Relaxed surfaces of Bi3B5O12 (Pnma)

Miller indices refer to the conventional cell with roughly a = 6.6 Å, b = 7.8 Å, c = 18.5 Å. A slab's termination, or an adsorbate's site, needn't be the most stable one. Unless it was free, the lattice is the bulk crystal's, which may come from another functional.

A (001) slab (20 B, 12 Bi and 48 O atoms), relaxed in r2SCAN+rVV10:
80
Lattice="6.5238 0 0 0 7.7138 0 0 0 33.6154" pbc="T T F"
O 5.628 1.928 7.239
O 5.66 4.302 7.279
O 5.66 7.269 7.279
B 5.673 0.736 7.908
B 5.673 3.121 7.908
Bi 6.234 5.785 8.651
O 5.727 0.727 9.316
O 5.727 3.13 9.316
O 4.293 5.785 9.48
B 6.056 1.928 10.128
Bi 3.411 3.98 10.424
Bi 3.411 7.591 10.424
O 0.873 1.928 10.589
O 2.097 5.785 10.871
O 5.031 1.928 11.235
O 6.356 5.785 11.462
B 1.12 5.785 11.853
B 1.328 1.928 11.955
O 2.141 0.709 12.191
O 2.141 3.148 12.191
O 4.419 4.553 12.173
O 4.419 7.017 12.173
B 5.227 5.785 12.398
B 5.422 1.928 12.553
O 0.196 1.928 12.929
O 1.472 5.785 13.193
O 4.48 1.928 13.578
O 5.629 5.785 13.782
Bi 3.156 0.123 13.977
Bi 3.156 3.734 13.977
B 0.428 5.785 14.247
O 2.204 1.928 14.917
O 0.732 4.575 15.097
O 0.732 6.996 15.097
Bi 0.228 1.928 15.621
O 4.038 5.785 16.447
O 4.215 0.441 16.496
O 4.215 3.416 16.496
B 0.828 4.592 16.469
B 0.828 6.979 16.469
O 0.953 0.441 17.119
O 0.953 3.416 17.119
B 4.089 4.592 17.146
B 4.089 6.979 17.146
O 0.777 5.785 17.168
Bi 3.49 1.928 17.995
O 3.993 4.575 18.518
O 3.993 6.996 18.518
O 5.466 1.928 18.698
B 3.689 5.785 19.369
Bi 6.418 0.123 19.638
Bi 6.418 3.734 19.638
O 2.367 5.785 19.834
O 1.218 1.928 20.038
O 4.734 5.785 20.423
O 3.458 1.928 20.687
B 2.16 1.928 21.063
B 1.965 5.785 21.218
O 5.403 0.709 21.424
O 5.403 3.148 21.424
O 1.157 4.553 21.442
O 1.157 7.017 21.442
B 4.59 1.928 21.661
B 4.382 5.785 21.763
O 3.094 5.785 22.153
O 1.769 1.928 22.381
O 5.359 5.785 22.744
O 4.135 1.928 23.027
Bi 0.149 3.98 23.191
Bi 0.149 7.591 23.191
B 2.794 1.928 23.488
O 1.032 5.785 24.136
O 2.465 0.727 24.3
O 2.465 3.13 24.3
Bi 2.972 5.785 24.965
B 2.411 0.736 25.707
B 2.411 3.121 25.707
O 2.398 4.302 26.336
O 2.398 7.269 26.336
O 2.366 1.928 26.376
